Relaxed surfaces of Cu2InGaS4 (I-4)

Miller indices refer to the conventional cell with roughly a = 5.4 Å, c = 10.8 Å. A slab's termination, or an adsorbate's site, needn't be the most stable one. Unless it was free, the lattice is the bulk crystal's, which may come from another functional.

A (101) slab (6 Cu, 3 Ga, 3 In and 12 S atoms), relaxed in r2SCAN+rVV10 with the first 10 atoms held:
24
Lattice="5.3932 0 0 -2.6966 6.0359 0 0 0 28.3136" pbc="T T F"
S 1.434 5.465 11.493
Cu 2.697 3.626 11.995
S 1.427 1.791 12.49
Cu 2.697 0.006 13.201
S -1.434 4.33 13.766
In 0 2.422 14.408
S 3.967 0.51 15.056
Ga 2.697 4.837 15.614
S 1.434 3.055 16.319
Cu 2.697 1.217 16.82
S 1.228 4.089 7.356
Cu 2.669 5.497 7.989
Cu 2.444 2.831 8.713
S 1.355 0.758 8.976
In 0.151 4.806 9.444
S 4.039 2.961 10.246
Ga 0.005 1.188 10.804
S -1.305 5.433 17.331
Cu 0.044 3.709 18.038
S 4.062 1.912 18.53
In 2.675 5.942 19.336
Ga 2.328 2.237 19.893
S 1.179 4.124 19.998
S 1.541 0.592 21.074

A (110) slab (12 Cu, 6 Ga, 6 In and 24 S atoms), relaxed in r2SCAN+rVV10:
48
Lattice="7.6271 0 0 0 10.8001 0 0 0 25.7807" pbc="T T F"
S 3.65 4.274 6.906
S 5.584 8.752 7.844
Cu 4.949 2.911 7.858
Ga 1.901 3.416 8.004
In 0.114 5.333 8.799
S 1.843 1.268 8.908
Cu 3.759 5.51 8.878
S 5.596 6.946 9.046
S 1.995 6.987 9.035
Cu 6.839 10.149 9.05
S 5.901 1.451 9.082
In 3.923 10.602 9.056
Cu 1.898 2.72 10.741
S 3.855 4.078 10.786
Ga 5.77 2.78 10.985
Ga 1.891 8.04 11.001
S 7.604 9.311 10.957
S 0.017 4.081 11.053
Cu 5.673 7.955 11.08
S 3.797 9.324 11.171
S 5.6 1.382 12.791
S 2.022 1.485 12.787
In 0.042 0.025 12.899
Cu 3.766 0.008 12.889
Cu 0.047 5.408 12.892
In 3.772 5.425 12.882
S 5.841 6.782 12.989
S 1.792 6.885 12.994
S 0.016 3.924 14.609
Cu 5.767 2.555 14.701
S 3.796 9.481 14.728
Ga 1.923 2.64 14.78
S 3.836 3.911 14.823
Ga 5.671 8.18 14.795
Cu 1.916 8.12 15.039
S 7.586 9.479 14.995
S 5.845 1.546 16.735
S 1.818 1.586 16.746
Cu 4.601 4.749 16.731
In 7.518 5.202 16.725
S 5.539 6.851 16.699
Cu 0.054 0.11 16.902
S 1.971 6.668 16.873
In 3.7 10.733 16.981
Ga 1.912 8.816 17.776
S 5.856 3.352 17.937
Cu 6.491 8.311 17.923
S 0.164 9.674 18.875

A (101) slab (6 Cu, 3 Ga, 3 In and 12 S atoms), relaxed in r2SCAN+rVV10 with the first 10 atoms held:
24
Lattice="5.3932 0 0 -2.6966 6.0359 0 0 0 28.2505" pbc="T T F"
Cu 2.697 2.416 11.43
S 1.263 0.704 11.995
In 0 4.831 12.637
S 3.967 2.92 13.285
Ga 0 1.211 13.843
S 1.434 5.465 14.548
Cu 2.697 3.626 15.049
S 1.427 1.791 15.544
Cu 2.697 0.006 16.255
S -1.434 4.33 16.82
S 1.167 3.094 7.142
In 2.33 1.388 8.312
S -1.471 5.285 8.327
Ga 0.007 3.692 8.952
S 4.201 1.85 9.782
Cu -2.621 5.999 10.153
S 1.421 4.216 10.716
In 0.004 2.432 17.467
S 4.003 0.478 18.082
Ga 2.786 4.846 18.75
S 1.547 2.967 19.367
Cu 2.38 0.819 19.526
Cu -0.024 4.161 20.199
S -1.619 5.485 20.666

A (102) slab (12 Cu, 6 Ga, 6 In and 24 S atoms), relaxed in r2SCAN+rVV10 with the first 16 atoms held:
48
Lattice="5.3932 0 0 0 15.264 0 0 0 24.0955" pbc="T T F"
S 4.123 5.744 10.986
In 0 0.01 11.096
S 3.96 2.023 11.091
Cu 0 3.826 11.096
Cu 0 7.642 11.096
Ga 0 11.458 11.096
S 3.967 13.255 11.107
S 4.13 9.544 11.201
S 1.427 11.471 12.894
Ga 2.697 1.92 13.004
S 1.27 3.718 13.015
In 2.697 5.736 13.004
S 1.263 7.749 12.999
Cu 2.697 9.552 13.004
Cu 2.697 13.368 13.004
S 1.434 0.007 13.109
S 4.098 9.55 6.997
S 3.963 1.711 7.078
S 3.944 13.303 7.072
S 3.889 5.814 7.26
Cu 4.969 11.453 7.735
Ga 4.984 15.068 7.73
Cu 5.006 7.695 7.77
In 4.958 3.751 7.933
In 2.824 9.634 9.039
S 1.414 0.009 9.059
Cu 2.798 1.908 9.063
Cu 2.842 13.341 9.068
Ga 2.673 5.858 9.192
S 1.297 7.625 9.229
S 1.276 11.603 9.201
S 1.529 3.812 9.346
S 4.128 1.967 14.814
S 4.088 13.477 14.841
S 3.955 9.376 14.888
In 0.017 11.308 14.929
Cu 0.065 0.082 14.981
S 4.135 5.68 15.01
Ga 0.059 7.589 15.008
Cu 0.229 3.872 15.084
Cu 2.298 5.785 16.318
Cu 2.269 9.542 16.319
Ga 2.381 13.409 16.251
In 2.241 2.089 16.387
S 1.231 7.676 16.875
S 1.464 11.516 16.953
S 1.244 15.169 16.977
S 1.183 4.044 17.136

A (112) slab (8 Cu, 4 Ga, 4 In and 16 S atoms), relaxed in r2SCAN+rVV10 with the first 16 atoms held:
32
Lattice="6.6109 0 0 0 7.6271 0 0 0 24.5178" pbc="T T F"
S 5.453 1.791 10.294
S 2.327 3.819 10.285
S 5.448 5.836 10.302
S 2.194 7.622 10.474
Cu 0 0 11.118
Cu 3.305 1.907 11.118
In 0 3.814 11.118
Ga 3.305 5.72 11.118
S 0.127 0.005 13.4
S 3.248 2.022 13.417
S 3.253 5.605 13.409
S 6.605 3.809 13.589
In 4.411 0 14.233
Ga 1.106 1.907 14.233
Cu 4.411 3.814 14.233
Cu 1.106 5.72 14.233
S 1.018 2.036 7.217
S 0.99 5.571 7.212
S 4.523 7.622 7.171
S 4.374 3.81 7.298
Ga 5.461 1.935 7.945
Cu 2.224 3.862 7.929
Cu 5.482 5.661 7.93
In 2.159 7.593 7.915
S 1.137 1.71 16.489
S 4.335 3.632 16.575
S 1.126 5.439 16.564
Cu 2.143 7.372 16.622
Cu 5.533 1.769 16.677
Ga 5.55 5.466 16.669
S 4.389 7.437 16.762
In 2.13 3.518 18.331

A (110) slab (12 Cu, 6 Ga, 6 In and 24 S atoms), relaxed in r2SCAN+rVV10:
48
Lattice="7.6271 0 0 0 10.8001 0 0 0 25.7906" pbc="T T F"
S 5.48 1.462 6.812
S 2.036 1.364 7.233
Cu 3.917 0.297 7.771
In 7.441 0.653 7.804
Cu 5.7 2.595 8.838
S 0.035 3.92 8.851
Ga 2.089 2.858 8.979
S 3.917 4.073 8.965
S 0.027 9.217 9.012
S 3.824 9.293 9.01
Cu 1.935 8.322 9.682
Ga 5.733 8.339 9.714
S 5.804 1.328 10.901
S 1.723 1.46 10.923
In 0.035 5.203 10.894
Cu 3.809 5.15 10.905
Cu 0.013 10.706 10.852
In 3.69 0.042 11.069
S 2.048 6.644 11.116
S 5.605 6.624 11.087
S 0.043 9.335 12.749
Ga 5.741 2.587 12.82
S 3.828 3.882 12.793
Cu 1.873 2.65 12.893
Cu 5.754 8.05 12.897
S 7.584 3.935 13.042
Ga 1.886 7.987 12.971
S 3.799 9.282 12.998
S 2.022 1.224 14.703
S 5.579 1.244 14.675
In 3.938 5.442 14.722
Cu 7.615 5.306 14.938
S 1.823 6.728 14.889
S 5.904 6.86 14.868
Cu 3.818 10.55 14.886
In 7.592 10.603 14.896
Ga 1.894 2.939 16.077
Cu 5.692 2.922 16.109
S 7.6 3.817 16.779
S 3.803 3.893 16.78
Ga 5.539 8.258 16.811
S 3.71 9.473 16.826
S 7.592 9.32 16.94
Cu 1.928 7.996 16.953
Cu 3.71 5.697 18.02
In 0.187 6.053 17.987
S 5.591 6.764 18.558
S 2.147 6.862 18.979
